Relaxed structures from a DFT study of the aqueous cleavage of the Si-Si bond of Si(OH)3-SiH3 (a cluster model of silicon) by F⁻; 2 further explicit waters

They can include metastable forms and fragments. Learned potentials proposed many of the starting structures.

The reactants' complex (1 F, 10 H, 5 O and 2 Si atoms, charge -1, singlet), relaxed in B3LYP-D4 in a continuum of water:
18
pbc="F F F"
O -1.282 0.225 0.738
Si -0.262 0.882 -0.375
O 1.192 1.236 0.322
O -0.064 -0.154 -1.645
Si -1.166 2.873 -1.2
F -0.297 -1.957 1.659
O 1.96 -0.739 2.027
O 0.178 -2.719 -0.769
H -0.975 -0.637 1.157
H 1.564 0.555 0.945
H 0.022 -1.12 -1.422
H -2.488 2.629 -1.838
H -0.267 3.478 -2.219
H -1.355 3.862 -0.105
H 2.671 -1.291 1.669
H 1.128 -1.288 1.934
H -0.531 -3.307 -1.07
H -0.028 -2.526 0.191

The products' complex (1 F, 10 H, 5 O and 2 Si atoms, charge -1, singlet), relaxed in B3LYP-D4 in a continuum of water:
18
pbc="F F F"
O -1.076 1.228 1.086
Si 0.026 1.977 0.255
O 0.627 1.169 -1.046
O 1.337 2.542 1.098
Si 1.719 -1.714 0.767
F -0.53 3.398 -0.341
O -2.504 -0.692 0.113
O -0.981 -0.749 -2.121
H 2.006 -0.474 1.529
H 0.047 0.486 -1.47
H 1.832 1.881 1.606
H 0.256 -1.904 0.645
H 2.333 -1.63 -0.58
H 2.302 -2.87 1.494
H -2.326 -1.474 0.655
H -1.944 0.055 0.524
H -1.612 -0.808 -1.353
H -1.512 -0.421 -2.861

An intermediate (1 F, 10 H, 5 O and 2 Si atoms, charge -1, singlet), relaxed in B3LYP-D4 in a continuum of water:
18
pbc="F F F"
O 0.411 -2.447 -1.297
Si 0.435 -0.826 -0.822
O 1.764 -0.341 0.121
O -0.539 -1.167 0.599
Si -1.098 0.768 -1.629
F 1.383 -0.43 -2.296
O -1.435 0.762 2.259
O 1.172 1.784 1.859
H 0.913 -2.603 -2.11
H 2.528 -0.091 -0.421
H -0.184 -1.871 1.164
H -2.335 0.965 -0.819
H -0.457 2.112 -1.745
H -1.557 0.419 -3.007
H -1.146 0.02 1.66
H -1.546 0.352 3.129
H 1.441 1.054 1.258
H 0.251 1.541 2.099

An intermediate (1 F, 10 H, 5 O and 2 Si atoms, charge -1, singlet), relaxed in B3LYP-D4 in a continuum of water:
18
pbc="F F F"
O -1.288 1.105 -1.952
Si -2.008 0.5 -0.63
O -1.858 -1.115 -0.533
O -1.616 1.24 0.765
Si 1.922 0.466 -1.746
F -3.571 0.842 -0.842
O 0.773 0.403 1.763
O -0.569 -2.017 1.637
H -0.279 0.945 -1.984
H -1.422 -1.509 0.272
H -0.745 1.02 1.181
H 2.466 0.517 -0.309
H 2.45 -0.931 -2.061
H 3.074 1.25 -2.368
H 1.433 0.486 1.042
H 1.189 0.792 2.548
H 0.02 -1.242 1.785
H 0.027 -2.754 1.43
